Relaxed structures from a DFT study of an O vacancy near the interface of amorphous Al2O3 on amorphous InGaZn4O7

They can include metastable forms and reference structures, such as a clean host or a free molecule. Learned potentials proposed many of the starting structures, and made any amorphous part.

A periodic cell (Al52Ga11In11O154Zn44, charge +1, net moment 1 μB), relaxed in r2SCAN:
272
Lattice="11 0 0 0 11 0 0 0 25.5228" pbc="T T T"
O 8.641 7.73 0.011
Al 3.623 1.387 0.073
Zn 3.57 4.422 0.095
O 5.553 4.156 0.204
Zn 0.561 1.361 0.283
Al 10.682 4.57 0.326
Zn 5.086 8.552 0.311
Zn 2.196 6.999 0.391
Ga 6.637 0.492 0.586
In 7.59 5.734 0.577
Zn 10.508 7.861 0.63
O 7.181 9.768 0.588
O 3.235 8.854 0.76
O 2.983 5.644 1.44
O 6.031 7.205 1.354
Zn 8.629 2.291 1.465
O 3.949 1.938 1.703
O 10.424 1.544 1.857
O 7.768 3.958 2.054
O 10.855 4.484 2.119
O 0.911 7.602 2.092
In 7.747 8.395 2.134
O 6.835 1.389 2.156
In 5.709 3.245 2.318
Zn 4.494 6.53 2.374
O 8.687 6.534 2.361
Zn 1.37 5.667 2.612
Zn 2.425 8.925 2.667
Zn 10.762 10.87 2.822
O 9.57 9.312 2.939
O 1.711 10.703 2.908
Ga 3.058 0.984 3.068
Zn 0.334 2.784 3.18
O 4.869 4.909 3.345
In 8.959 4.84 3.604
Zn 10.595 7.737 3.607
O 3.83 7.915 3.62
O 6.974 9.574 3.636
O 2.161 2.45 3.814
O 4.421 10.995 3.801
Zn 6.325 0.637 3.881
O 5.462 2.526 4.419
O 1.96 5.483 4.468
Zn 5.276 8.989 4.458
Ga 8.662 10.008 4.598
O 10.192 3.37 4.702
In 3.426 3.856 4.718
O 10.295 0.154 4.783
Zn 5.738 5.8 4.852
O 0.993 8.413 4.878
O 9.967 6.336 4.963
Zn 2.653 7.295 5.099
O 7.579 5.058 5.247
O 7.682 0.432 5.349
Zn 0.993 10.344 5.362
O 6.379 7.433 5.574
Zn 4.344 0.611 5.674
In 0.373 4.83 5.759
O 8.959 8.654 5.814
Zn 9.45 1.61 5.874
Ga 8.153 6.879 5.908
O 4.675 4.704 6.115
O 2.496 0.3 6.166
In 6.477 3.288 6.179
O 5.037 9.798 6.221
In 10.788 7.969 6.635
O 1.889 3.608 6.658
O 3.311 7.733 6.852
Zn 6.661 10.809 6.912
Zn 1.549 1.692 6.999
O 5.452 1.482 7.062
O 8.223 2.491 7.119
Zn 5.406 8.168 7.251
Zn 2.949 9.64 7.348
O 0.607 6.185 7.436
O 0.832 9.565 7.412
O 10.739 1.502 7.568
O 8.765 6.876 7.728
Zn 4.698 5.132 7.998
O 6.264 4.041 8.227
Zn 2.383 6.819 8.24
O 6.775 9.595 8.41
Zn 9.715 2.888 8.499
Ga 2.003 3.859 8.519
Zn 4.252 1.204 8.559
O 5.614 6.768 8.551
Zn 0.076 10.869 8.618
Zn 6.996 2.323 8.748
Zn 7.315 5.627 8.842
O 2.606 2.154 8.93
Zn 10.261 5.727 8.924
O 3.886 10.318 8.94
In 8.373 8.494 9.145
O 3.138 5.138 9.165
O 8.809 4.475 9.335
O 0.417 4.015 9.402
O 9.551 10.133 9.68
O 5.698 1.388 9.932
O 2.353 7.748 9.875
O 8.575 2.031 10.04
Zn 5.701 10.216 10.041
O 1.184 10.973 10.248
O 10.428 7.142 10.255
O 7.534 7.073 10.426
Zn 5.538 7.288 10.403
In 2.859 9.621 10.681
Ga 8.566 0.361 10.781
In 2.156 1.705 10.977
Ga 8.433 3.662 11.066
Ga 1.066 7.273 11.06
Zn 3.47 5.113 11.199
Zn 0.421 4.396 11.341
O 4.765 8.842 11.269
O 7.18 10.345 11.311
Ga 5.439 2.451 11.382
O 6.618 3.885 11.35
Zn 10.814 10.008 11.384
O 3.752 3.198 11.653
Zn 8.979 6.912 11.72
O 9.616 4.907 11.825
O 3.443 0.31 11.864
O 4.937 6.128 11.947
O 1.695 5.774 12.05
O 1.161 8.812 12.083
O 9.752 0.393 12.18
O 0.737 2.666 12.164
Zn 6.465 5.282 12.748
O 9.332 8.591 12.686
O 8.447 2.613 12.876
Zn 4.7 7.814 12.968
Zn 7.716 9.582 12.982
O 5.644 1.576 13.12
Ga 10.184 1.953 13.108
Al 4.118 0.527 13.444
O 7.999 6.159 13.607
Zn 10.951 8.529 13.671
Zn 9.652 5.184 13.758
Zn 4.262 3.301 13.89
O 2.978 7.517 13.882
Al 1.955 6.068 13.984
Ga 7.09 2.403 14.084
Zn 1.585 2.647 14.118
O 6.31 8.249 14.125
O 2.69 4.443 14.235
O 0.168 6.605 14.214
O 0.273 1.139 14.32
O 6.144 4.041 14.324
O 3.235 1.672 14.361
O 10.486 3.617 14.381
O 4.179 9.957 14.361
O 7.171 10.581 14.601
Al 7.595 7.26 14.929
Al 2.814 8.881 14.954
O 1.121 9.451 15.01
Al 5.762 9.683 15.225
Al 0.329 10.966 15.533
O 7.736 1.861 15.765
O 9.108 7.787 15.798
O 9.662 10.426 15.941
Al 8.059 0.162 15.97
Al 5.856 4.711 16.044
O 4.361 5.722 15.985
O 1.776 6.059 16.001
Al 0.087 6.663 16.036
Al 10.712 3.697 16.091
Al 2.952 4.451 16.101
O 1.47 3.248 16.221
O 4.562 3.255 16.191
O 6.941 6.286 16.256
O 10.031 5.336 16.528
O 5.302 0.109 16.565
O 3.145 8.412 16.619
O 6.371 8.849 16.687
Al 9.658 8.986 16.929
O 0.852 0.527 17.034
Al 4.794 1.749 17.069
O 7.302 4.064 17.055
O 9.807 2.787 17.237
Al 8.449 5.34 17.438
Al 3.515 6.51 17.382
O 0.133 7.978 17.417
Al 1.617 1.972 17.458
Al 7.92 2.439 17.546
O 7.716 10.986 17.749
Al 6.465 7.433 17.793
O 3.255 1.462 17.936
O 3.052 4.764 17.883
Al 1.882 8.613 17.851
Al 6.061 10.199 17.95
O 6.117 2.204 18.24
O 5.055 6.547 18.413
O 7.891 6.637 18.544
O 2.471 7.214 18.667
O 9.476 9.406 18.674
O 1.101 2.937 18.837
O 1.999 10.016 18.856
O 9.195 4.578 19.036
O 8.781 1.849 19.145
Al 10.193 3.052 19.062
O 6.059 8.795 19.076
Al 3.187 0.265 19.247
Al 8.945 0.082 19.356
Al 2.461 4.145 19.373
Al 10.21 7.981 19.407
O 4.946 10.963 19.384
Al 5.705 3.115 19.678
O 3.919 3.179 20.049
O 6.469 4.699 20.005
O 1.185 5.292 20.066
Al 8.201 5.558 20.122
Al 5.199 5.935 20.065
O 0.677 8.319 20.23
Al 2.129 6.934 20.372
O 9.262 7.089 20.525
Al 5.062 8.667 20.534
Al 1.018 10.092 20.52
O 10.486 0.193 20.554
O 7.728 10.724 20.636
O 3.594 5.673 20.673
O 2.334 0.367 20.798
Al 6.038 0.398 20.755
O 10.642 3.035 20.842
O 3.344 8.433 20.995
O 5.857 2.085 21.098
O 5.852 7.165 21.165
Al 0.671 4.324 21.415
O 5.59 9.912 21.725
Al 10.653 1.567 21.818
Al 4.159 2.732 21.834
O 8.503 5.302 21.98
O 2.292 3.709 22.05
O 1.872 6.677 22.159
Al 7.64 9.942 22.236
Al 9.04 6.985 22.258
O 0.94 9.975 22.427
Al 3.329 5.414 22.54
Al 2.332 0.325 22.588
O 3.983 1.135 22.67
O 7.699 8.117 22.661
O 4.714 4.19 22.766
Al 2.951 8.143 22.768
O 9.374 2.177 22.903
O 10.908 4.778 22.94
O 1.082 1.608 22.954
Al 5.977 7.295 23.027
O 6.831 0.359 23.095
O 10.431 7.553 23.15
Al 9.045 4.073 23.238
O 4.222 6.948 23.2
Al 5.049 10.686 23.418
O 7.304 3.351 23.484
Al 10.697 9.297 23.536
O 3.308 9.876 23.487
O 8.996 9.96 23.507
Al 0.818 6.351 23.646
Al 7.854 1.701 23.658
Al 1.705 3.297 23.804
Al 5.99 4.357 23.992
O 2.317 5.132 24.087
O 6.628 6.006 24.065
O 5.938 8.89 24.09
O 1.879 7.938 24.228
Al 7.801 8.956 24.619
O 3.163 2.771 24.686
O 9.105 4.567 25.022
O 5.042 0.412 25.125
Al 2.117 9.605 25.07
O 0.539 3.188 25.171
O 0.258 9.569 25.204
O 8.046 1.398 25.347
O 2.179 0.37 25.435
O 0.298 6.164 25.384

A periodic cell (Al52Ga11In11O154Zn44, charge +2), relaxed in HSE06:
272
Lattice="11 0 0 0 11 0 0 0 25.5228" pbc="T T T"
Al 3.665 1.36 0.038
Zn 0.602 1.432 0.177
Zn 3.338 4.377 0.2
Al 10.645 4.649 0.188
O 8.685 7.772 0.184
Zn 5.21 8.613 0.215
O 5.316 3.973 0.331
Zn 2.239 7.042 0.4
O 7.108 9.7 0.42
Ga 6.71 0.458 0.507
Zn 10.596 7.947 0.551
O 3.341 8.883 0.746
In 7.63 5.807 0.851
O 6.048 7.181 1.33
Zn 8.658 2.275 1.527
O 2.94 5.683 1.492
O 3.958 1.872 1.69
O 10.505 1.586 1.819
O 10.85 4.511 1.985
O 6.871 1.354 2.098
O 7.775 3.969 2.103
O 0.901 7.656 2.098
In 7.795 8.512 2.056
In 5.697 3.192 2.328
Zn 4.499 6.542 2.366
Zn 1.29 5.729 2.591
O 8.608 6.609 2.597
Zn 2.471 8.956 2.613
Zn 10.805 10.921 2.82
O 9.576 9.393 2.909
O 1.735 10.711 2.921
Ga 3.066 0.988 3.062
Zn 0.37 2.865 3.113
O 4.877 4.91 3.334
Zn 10.54 7.779 3.612
O 3.835 7.927 3.615
O 6.974 9.603 3.579
In 8.945 4.846 3.691
O 4.417 0.041 3.846
O 2.201 2.499 3.776
Zn 6.318 0.655 3.868
O 5.586 2.55 4.376
O 1.946 5.504 4.443
Zn 5.324 8.958 4.446
O 10.251 3.44 4.646
Ga 8.653 10.024 4.557
In 3.415 3.915 4.669
O 10.285 0.173 4.779
Zn 5.757 5.746 4.865
O 0.939 8.399 4.905
O 9.992 6.314 5.012
Zn 2.628 7.351 5.079
O 7.589 5.053 5.314
O 7.683 0.412 5.352
Zn 0.932 10.312 5.405
O 6.356 7.405 5.562
Zn 4.275 0.5 5.728
O 8.963 8.624 5.701
In 0.403 4.852 5.751
Ga 8.127 6.898 5.905
Zn 9.42 1.518 5.958
O 4.654 4.652 6.103
O 2.428 0.255 6.218
In 6.459 3.239 6.199
O 5.088 9.762 6.198
In 10.729 7.92 6.644
O 1.84 3.613 6.671
O 3.265 7.749 6.856
Zn 6.639 10.816 6.914
O 5.397 1.472 7.027
Zn 1.548 1.695 7.047
O 8.208 2.468 7.139
Zn 5.356 8.16 7.248
O 0.59 6.162 7.442
O 0.734 9.521 7.434
Zn 2.824 9.611 7.442
O 10.726 1.486 7.592
O 8.797 6.974 7.712
Zn 4.708 5.13 7.989
O 6.273 4.049 8.206
Zn 2.358 6.811 8.249
O 6.774 9.639 8.437
Zn 9.726 2.875 8.543
Ga 1.995 3.863 8.532
O 5.633 6.767 8.537
Zn 4.259 1.205 8.58
Zn 0.063 10.854 8.66
Zn 7.018 2.371 8.805
O 2.588 2.151 8.908
Zn 7.326 5.636 8.852
O 3.86 10.323 8.933
Zn 10.28 5.73 8.979
O 3.139 5.143 9.134
In 8.343 8.537 9.162
O 8.813 4.485 9.338
O 0.421 4.016 9.426
O 9.537 10.138 9.703
O 5.708 1.41 9.936
O 2.363 7.771 9.865
O 8.59 2.051 10.074
Zn 5.718 10.252 10.082
O 10.483 7.136 10.285
O 1.196 10.974 10.262
O 7.563 7.092 10.413
Zn 5.553 7.29 10.398
In 2.873 9.631 10.697
Ga 8.593 0.383 10.822
In 2.168 1.704 10.976
Ga 8.452 3.681 11.103
Ga 1.117 7.283 11.086
Zn 3.497 5.107 11.223
O 4.782 8.852 11.242
O 7.209 10.373 11.344
Ga 5.431 2.471 11.395
O 6.635 3.889 11.361
Zn 0.44 4.407 11.384
Zn 10.815 9.984 11.412
O 3.736 3.189 11.552
Zn 9.012 6.945 11.721
O 3.489 0.331 11.834
O 9.631 4.93 11.839
O 4.966 6.143 11.937
O 1.735 5.78 12.063
O 1.218 8.826 12.085
O 9.803 0.423 12.186
O 0.763 2.667 12.162
O 9.422 8.632 12.659
Zn 6.486 5.295 12.766
O 8.49 2.636 12.889
Zn 4.736 7.843 12.961
Zn 7.776 9.579 13
O 5.657 1.624 13.133
Ga 10.222 1.976 13.123
Al 4.138 0.546 13.425
O 8.02 6.208 13.607
Zn 0.021 8.562 13.707
Zn 9.686 5.257 13.785
O 3.024 7.538 13.887
Zn 4.324 3.272 14.042
Al 2.031 6.077 14.013
Ga 7.136 2.422 14.096
Zn 1.608 2.695 14.14
O 6.343 8.285 14.101
O 3.232 1.667 14.333
O 6.202 4.062 14.342
O 2.75 4.449 14.256
O 0.253 6.648 14.257
O 4.227 9.981 14.322
O 0.267 1.225 14.389
O 10.551 3.703 14.386
O 7.232 10.595 14.599
Al 7.59 7.292 14.945
Al 2.863 8.923 14.939
O 1.206 9.564 14.963
Al 5.798 9.723 15.205
Al 0.386 0.027 15.573
O 7.802 1.871 15.759
O 9.056 7.854 15.79
Al 8.121 0.169 15.963
O 4.404 5.71 16.022
O 1.875 6.047 16.03
O 9.729 10.45 15.954
Al 10.761 3.758 16.098
Al 5.912 4.744 16.056
Al 0.218 6.667 16.068
O 4.597 3.255 16.173
Al 2.997 4.453 16.153
O 1.504 3.291 16.264
O 6.95 6.322 16.272
O 5.353 0.144 16.506
O 10.091 5.405 16.555
O 3.193 8.44 16.59
O 6.323 8.855 16.671
Al 9.722 8.981 16.904
O 7.365 4.111 17.021
O 0.861 0.591 17.089
Al 4.829 1.751 17.058
O 9.845 2.87 17.236
O 0.246 8.063 17.257
Al 3.543 6.513 17.395
Al 1.623 2.037 17.524
Al 7.979 2.501 17.509
Al 8.502 5.38 17.462
O 7.758 10.944 17.721
Al 6.49 7.469 17.801
Al 1.931 8.641 17.804
O 3.277 1.503 17.912
O 3.11 4.75 17.945
Al 6.08 10.205 17.9
O 6.168 2.245 18.182
O 5.067 6.62 18.43
O 7.909 6.667 18.568
O 2.482 7.238 18.637
O 9.511 9.36 18.653
O 2.076 10.025 18.831
O 1.098 2.975 18.92
O 9.173 4.595 19.05
O 8.825 1.844 19.072
Al 10.191 3.089 19.079
O 6.133 8.844 19.086
O 5.017 0.035 19.236
Al 8.98 0.078 19.229
Al 3.253 0.286 19.197
Al 2.49 4.211 19.483
Al 10.18 8.021 19.547
Al 5.718 3.103 19.625
O 6.428 4.689 19.953
O 1.147 5.392 20.025
Al 5.2 5.947 20.046
O 3.939 3.11 20.086
Al 8.153 5.582 20.125
O 0.714 8.359 20.217
Al 2.152 6.978 20.345
O 10.557 0.18 20.434
Al 1.101 10.12 20.456
Al 6.098 0.322 20.64
O 3.593 5.591 20.615
O 9.332 6.999 20.593
Al 5.171 8.655 20.559
O 7.81 10.77 20.58
O 2.423 0.386 20.76
O 10.539 3.085 20.915
O 5.94 2.022 21.027
O 3.452 8.362 20.958
O 5.968 7.138 21.151
Al 0.487 4.5 21.372
O 5.438 10.034 21.63
Al 10.739 1.531 21.701
Al 4.346 2.587 21.765
O 8.332 5.21 21.9
O 2.057 3.872 22.006
O 1.992 6.734 22.138
Al 8.331 10.819 22.245
Al 9.43 6.701 22.328
O 0.984 10.086 22.375
Al 2.389 0.33 22.55
Al 3.269 5.349 22.484
O 9.217 1.328 22.613
O 4.007 1.152 22.718
O 10.745 5.353 22.706
Al 3.136 8.081 22.749
O 4.587 4.035 22.772
O 1.117 1.629 22.891
Al 6.12 7.109 23
O 6.886 0.406 23.125
O 4.334 6.792 23.147
O 7.957 7.425 23.117
O 10.634 7.714 23.133
Al 5.143 10.657 23.325
O 9.048 9.784 23.447
Al 8.037 4.793 23.538
Al 10.809 9.376 23.5
O 3.381 9.858 23.452
O 7.125 3.275 23.6
Al 0.918 6.48 23.606
Al 7.895 1.755 23.715
Al 1.705 3.279 23.706
O 6.014 8.753 23.917
O 2.289 5.12 24.077
O 6.538 5.65 24.1
Al 5.65 4.109 24.161
O 2.052 7.931 24.229
Al 7.864 8.719 24.403
O 3.051 2.754 24.742
O 0.374 3.234 24.943
Al 2.237 9.613 25.018
O 5.101 0.422 25.066
O 8.967 4.794 25.057
O 0.373 9.595 25.161
O 0.33 6.225 25.334
O 2.212 0.371 25.399
O 8.17 1.41 25.367

A periodic cell (Al52Ga11In11O154Zn44, charge +2), relaxed in HSE06:
272
Lattice="11 0 0 0 11 0 0 0 25.5228" pbc="T T T"
Al 3.673 1.374 0.046
O 8.655 7.764 0.04
Zn 3.589 4.406 0.087
O 5.563 4.002 0.171
Zn 0.61 1.382 0.269
Al 10.725 4.608 0.325
Zn 5.094 8.539 0.256
Zn 2.215 7 0.357
O 7.291 9.816 0.421
Ga 6.708 0.512 0.506
In 7.613 5.832 0.648
Zn 10.539 7.896 0.611
O 3.248 8.82 0.752
O 3.019 5.66 1.416
O 6.048 7.248 1.359
Zn 8.665 2.304 1.504
O 3.995 1.921 1.687
O 10.474 1.574 1.863
In 7.8 8.499 2.015
O 6.888 1.372 2.112
O 7.809 3.993 2.076
O 10.912 4.508 2.102
O 0.912 7.609 2.112
In 5.764 3.231 2.275
Zn 4.504 6.562 2.367
O 8.666 6.603 2.44
Zn 1.41 5.707 2.601
Zn 2.427 8.935 2.641
Zn 10.802 10.897 2.829
O 9.589 9.361 2.901
O 1.742 10.722 2.899
Ga 3.085 0.995 3.038
Zn 0.367 2.822 3.177
O 4.909 4.914 3.291
In 8.977 4.88 3.625
Zn 10.561 7.758 3.604
O 3.83 7.93 3.622
O 6.984 9.588 3.557
O 4.424 0.046 3.836
O 2.212 2.476 3.793
Zn 6.316 0.671 3.862
O 5.562 2.581 4.36
Zn 5.337 8.958 4.432
O 2.007 5.481 4.458
Ga 8.643 10.008 4.542
In 3.484 3.876 4.629
O 10.227 3.418 4.683
O 10.277 0.156 4.78
Zn 5.773 5.749 4.832
O 0.96 8.401 4.904
O 10.023 6.307 4.971
Zn 2.647 7.338 5.097
O 7.676 0.408 5.334
O 7.612 5.075 5.269
Zn 0.918 10.308 5.422
O 6.344 7.405 5.562
Zn 4.257 0.48 5.723
In 0.423 4.837 5.732
O 8.957 8.605 5.688
Zn 9.416 1.55 5.919
Ga 8.114 6.891 5.899
O 4.668 4.668 6.083
O 2.417 0.242 6.238
In 6.454 3.246 6.185
O 5.089 9.757 6.186
In 10.726 7.904 6.623
O 1.834 3.601 6.688
O 3.256 7.747 6.879
Zn 6.635 10.816 6.901
O 5.38 1.47 7.018
Zn 1.529 1.692 7.046
O 8.185 2.459 7.127
Zn 5.34 8.158 7.243
O 0.579 6.151 7.433
O 0.71 9.507 7.441
Zn 2.794 9.601 7.46
O 10.705 1.479 7.588
O 8.784 6.958 7.704
Zn 4.69 5.132 7.973
O 6.255 4.046 8.196
Zn 2.337 6.799 8.26
O 6.763 9.64 8.431
Zn 9.694 2.865 8.529
Ga 1.978 3.852 8.54
O 5.613 6.765 8.538
Zn 4.235 1.196 8.567
Zn 0.032 10.848 8.655
Zn 6.981 2.358 8.79
O 2.57 2.141 8.927
Zn 7.305 5.627 8.85
O 3.843 10.312 8.944
Zn 10.261 5.719 8.968
O 3.129 5.133 9.138
In 8.324 8.521 9.149
O 8.792 4.474 9.332
O 0.402 4.013 9.428
O 9.511 10.123 9.705
O 5.675 1.404 9.933
O 2.329 7.761 9.878
O 8.556 2.037 10.062
Zn 5.689 10.237 10.07
O 10.451 7.119 10.291
O 1.171 10.957 10.261
O 7.538 7.083 10.407
Zn 5.529 7.281 10.402
In 2.848 9.618 10.705
Ga 8.556 0.369 10.811
In 2.141 1.688 10.984
Ga 8.42 3.663 11.092
Ga 1.081 7.27 11.096
Zn 3.468 5.096 11.223
O 4.754 8.838 11.256
O 7.166 10.373 11.343
Ga 5.401 2.455 11.398
O 6.604 3.874 11.36
Zn 0.412 4.391 11.38
Zn 10.79 9.981 11.409
O 3.709 3.179 11.581
Zn 8.977 6.928 11.722
O 9.6 4.903 11.836
O 3.446 0.309 11.858
O 4.936 6.134 11.943
O 1.703 5.767 12.069
O 1.172 8.812 12.102
O 9.762 0.407 12.179
O 0.73 2.651 12.165
O 9.358 8.615 12.675
Zn 6.451 5.275 12.766
O 8.45 2.614 12.889
Zn 4.696 7.825 12.973
Zn 7.723 9.584 13
O 5.618 1.605 13.136
Ga 10.186 1.952 13.123
Al 4.102 0.525 13.445
O 7.992 6.182 13.601
Zn 10.963 8.528 13.703
Zn 9.647 5.203 13.777
O 2.981 7.517 13.903
Zn 4.279 3.26 14.032
Al 1.975 6.06 14.024
Ga 7.093 2.408 14.095
Zn 1.57 2.662 14.138
O 6.314 8.273 14.119
O 0.193 6.612 14.245
O 6.154 4.047 14.343
O 2.693 4.43 14.267
O 0.258 1.161 14.353
O 3.201 1.652 14.35
O 10.498 3.642 14.396
O 4.174 9.959 14.362
O 7.167 10.603 14.601
Al 7.578 7.271 14.933
Al 2.813 8.885 14.973
O 1.127 9.477 15.04
Al 5.76 9.706 15.229
Al 0.336 10.995 15.569
O 7.752 1.874 15.767
O 9.095 7.798 15.778
O 9.659 10.442 15.92
Al 8.054 0.174 15.97
O 4.346 5.694 16.015
O 1.79 6.043 16.035
Al 10.714 3.719 16.106
Al 2.942 4.431 16.147
Al 5.862 4.727 16.058
Al 0.115 6.655 16.062
O 4.561 3.24 16.187
O 6.904 6.31 16.247
O 1.458 3.256 16.27
O 10.03 5.359 16.542
O 5.306 0.131 16.551
O 3.149 8.399 16.625
O 6.357 8.866 16.688
Al 9.663 8.993 16.885
O 7.316 4.09 17.037
O 0.816 0.556 17.083
Al 4.798 1.753 17.1
O 9.802 2.843 17.259
Al 3.506 6.477 17.407
O 0.135 7.979 17.424
Al 1.587 1.996 17.525
Al 7.928 2.471 17.539
Al 8.457 5.347 17.456
O 7.71 10.991 17.739
Al 6.43 7.45 17.791
O 3.242 1.49 17.942
O 3.057 4.726 17.933
Al 1.914 8.605 17.864
Al 6.048 10.213 17.944
O 6.134 2.252 18.23
O 5.041 6.548 18.425
O 7.843 6.636 18.531
O 9.488 9.426 18.608
O 2.454 7.183 18.665
O 2.073 10.014 18.849
O 1.076 2.937 18.925
O 8.793 1.853 19.12
Al 10.17 3.079 19.096
O 9.183 4.614 19.067
O 6.016 8.813 19.077
Al 3.235 0.288 19.241
O 5.001 0.048 19.308
Al 8.941 0.081 19.256
Al 10.271 8.032 19.332
Al 2.489 4.16 19.465
Al 5.733 3.103 19.7
O 6.463 4.7 20.022
O 3.944 3.129 20.102
O 1.15 5.297 20.088
Al 8.175 5.647 20.096
Al 5.195 5.934 20.07
O 0.717 8.324 20.2
Al 2.126 6.922 20.376
O 9.27 7.197 20.436
O 10.536 0.13 20.465
Al 1.093 10.074 20.488
Al 5.08 8.662 20.576
O 7.77 10.759 20.606
Al 6.06 0.333 20.749
O 3.586 5.604 20.654
O 2.374 0.376 20.789
O 10.551 3.029 20.931
O 3.35 8.362 20.986
O 5.908 2.042 21.11
O 5.871 7.155 21.172
Al 0.599 4.345 21.433
Al 10.742 1.466 21.719
O 5.374 10.007 21.678
Al 4.265 2.655 21.842
O 8.462 5.502 21.931
O 2.21 3.755 22.058
O 1.895 6.642 22.158
Al 9.068 7.172 22.158
Al 8.361 10.79 22.258
O 0.983 9.994 22.389
Al 3.316 5.36 22.533
Al 2.375 0.315 22.582
O 9.209 1.33 22.593
O 3.981 1.151 22.736
O 4.736 4.117 22.796
Al 3.005 8.103 22.76
O 1.086 1.596 22.936
O 10.798 4.849 22.943
O 7.709 7.961 22.865
Al 6.024 7.259 23.04
O 6.891 0.394 23.123
O 10.497 7.543 23.099
O 4.25 6.876 23.189
Al 8.973 4.585 23.333
O 7.519 3.473 23.394
Al 5.112 10.603 23.396
Al 10.85 9.237 23.538
O 9.161 9.839 23.484
O 3.31 9.862 23.498
Al 7.873 1.804 23.647
Al 0.844 6.357 23.631
Al 1.706 3.269 23.789
Al 6.032 4.311 24.002
O 2.303 5.113 24.093
O 6.618 5.946 24.149
O 5.862 8.887 24.053
O 1.893 7.943 24.188
Al 7.821 8.9 24.43
O 3.106 2.762 24.736
O 5.09 0.411 25.101
O 0.456 3.188 25.097
O 9.112 4.739 25.099
Al 2.18 9.613 25.057
O 0.335 9.561 25.213
O 8.071 1.558 25.324
O 0.34 6.195 25.378
O 2.219 0.366 25.463
